Relaxed structures from a DFT study of N on O's site next to O on N's site in Si2N2O (Cmc21)

They can include metastable forms, forms that only their symmetry keeps from distorting, and reference structures, such as a clean host or a free molecule. Many lattices were held, and may come from another functional. Learned potentials proposed many of the starting structures, and made any amorphous part.

A supercell with the defect (64 N, 32 O and 64 Si atoms, charge -2), relaxed in r2SCAN:
160
Lattice="4.4423 8.2515 -9.7118 -4.4423 -8.2515 -9.7118 -13.327 -2.7505 0" pbc="T T T"
N -1.944 -0.68 -18.658
Si -11.749 -3.571 -17.002
Si -10.456 -0.82 -17.002
Si -7.293 -0.807 -17.007
Si -1.575 -0.82 -16.991
O -13.323 -3.884 -16.755
O -8.875 -1.123 -16.774
N -11.374 -2.064 -16.241
N -6.385 -2.057 -16.247
N -2.479 -2.079 -16.234
N -6.914 0.69 -16.236
N -1.961 0.66 -16.199
Si -10.456 -4.675 -14.578
Si -11.753 -1.927 -14.564
Si -6.01 -1.929 -14.571
Si -2.857 -1.926 -14.563
Si -10.455 0.823 -14.57
Si -7.3 0.826 -14.571
Si -7.324 -4.696 -14.534
Si -1.573 0.822 -14.545
O -8.895 -4.281 -14.366
O -4.431 -1.592 -14.338
O -8.879 1.143 -14.339
O 0.001 1.162 -14.32
N -10.815 -6.166 -13.828
N -11.393 -3.434 -13.822
N -6.372 -3.432 -13.832
N -2.485 -3.436 -13.812
N -10.826 -0.684 -13.814
N -6.927 -0.678 -13.817
N -1.93 -0.692 -13.792
N -6.392 2.075 -13.809
N -2.5 2.065 -13.792
Si -10.112 -6.315 -12.168
Si -11.715 -3.612 -12.136
Si -6.033 -3.593 -12.144
Si -2.877 -3.582 -12.14
Si -10.454 -0.838 -12.139
Si -7.296 -0.835 -12.142
Si -1.552 -0.841 -12.121
Si -6.029 1.929 -12.137
Si -2.87 1.921 -12.124
Si -1.567 4.678 -12.134
Si 1.587 4.673 -12.136
Si -7.732 -6.306 -11.988
O -13.304 -3.911 -11.878
O -4.443 -3.895 -11.91
O -8.877 -1.147 -11.909
O -4.45 1.624 -11.88
O 0.009 4.347 -11.904
N -15.279 -7.574 -11.394
N -11.164 -7.551 -11.389
N -10.73 -4.805 -11.409
N -7.008 -4.764 -11.446
N -11.385 -2.073 -11.393
N -6.358 -2.053 -11.405
N -2.488 -2.076 -11.376
N -10.827 0.672 -11.383
N -6.945 0.683 -11.39
N -1.952 0.671 -11.374
N -6.426 3.432 -11.387
N -2.482 3.429 -11.372
N 1.963 6.172 -11.379
O -8.611 -6.172 -10.465
Si -11.672 -7.395 -9.752
Si -7.547 -4.852 -9.792
Si -16.183 -10.171 -9.737
Si -14.869 -7.423 -9.732
Si -6.051 -7.405 -9.732
Si -10.392 -4.671 -9.716
Si -6.046 -2.002 -9.712
Si -11.765 -1.943 -9.719
Si -2.877 -1.932 -9.704
Si -10.456 0.813 -9.709
Si -7.304 0.805 -9.713
Si -1.582 0.827 -9.699
Si -6.029 3.575 -9.718
Si -2.87 3.578 -9.703
Si -1.563 6.332 -9.707
Si 1.592 6.329 -9.708
O -4.437 -7.158 -9.597
O -13.281 -7.139 -9.577
O -4.455 -1.656 -9.46
O -8.881 1.129 -9.47
O -0.011 1.169 -9.48
O -4.45 3.894 -9.494
O 0.014 6.617 -9.459
O -8.934 -4.111 -9.228
N -15.275 -8.925 -8.961
N -11.347 -8.912 -8.961
N -11.443 -3.455 -8.982
N -6.449 -3.493 -9.001
N -2.449 -3.431 -8.953
N -10.841 -0.693 -8.958
N -6.931 -0.698 -8.965
N -6.396 2.066 -8.965
N -6.928 4.829 -8.959
N 1.96 4.813 -8.953
N -10.881 -6.134 -8.917
N -1.964 -0.677 -8.942
N -2.501 2.073 -8.945
N -1.96 4.826 -8.948
N -6.751 -6.131 -8.847
Si -6.048 -3.608 -7.354
Si -10.443 -6.306 -7.285
Si -7.271 -6.316 -7.264
Si -11.767 -3.586 -7.304
Si -2.88 -3.581 -7.292
Si -10.466 -0.84 -7.286
Si -7.311 -0.843 -7.294
Si -1.584 -0.819 -7.264
Si -6.025 1.92 -7.288
Si -2.871 1.927 -7.264
Si -1.584 4.675 -7.273
Si 1.577 4.671 -7.283
O -8.865 -6.627 -7.059
O -4.453 -3.9 -7.082
O -4.45 1.605 -7.056
O -0.002 4.361 -7.05
O -13.34 -3.905 -7.026
O -8.892 -1.147 -7.041
N -15.281 -7.571 -6.527
N -10.834 -4.806 -6.517
N -6.927 -4.819 -6.487
N -11.403 -2.072 -6.533
N -6.396 -2.091 -6.544
N -2.501 -2.076 -6.526
N -10.837 0.673 -6.529
N -6.943 0.674 -6.54
N -1.958 0.684 -6.507
N -6.392 3.435 -6.546
N -2.499 3.434 -6.517
Si -10.467 -4.663 -4.851
Si -11.79 -1.917 -4.859
Si -6.017 -1.937 -4.877
Si -2.862 -1.927 -4.852
Si -10.447 0.82 -4.86
Si -7.281 0.848 -4.851
Si -7.315 -4.671 -4.839
Si -1.637 0.869 -4.802
O -8.893 -4.352 -4.583
O -4.441 -1.637 -4.621
O -8.874 1.133 -4.623
O -0.031 1.165 -4.604
N -11.407 -3.429 -4.103
N -6.398 -3.429 -4.085
N -2.484 -3.437 -4.097
N -10.823 -0.692 -4.109
N -6.9 -0.672 -4.114
N -1.96 -0.682 -4.096
N -2.595 2.059 -4.065
Si -11.772 -3.556 -2.429
Si -10.41 -0.814 -2.441
Si -7.221 -0.769 -2.43
Si -1.627 -0.765 -2.412
O -13.355 -3.795 -2.167
O -8.818 -1.035 -2.194
N -11.296 -2.075 -1.679
N -6.374 -2.07 -1.667
N -2.113 0.689 -1.663
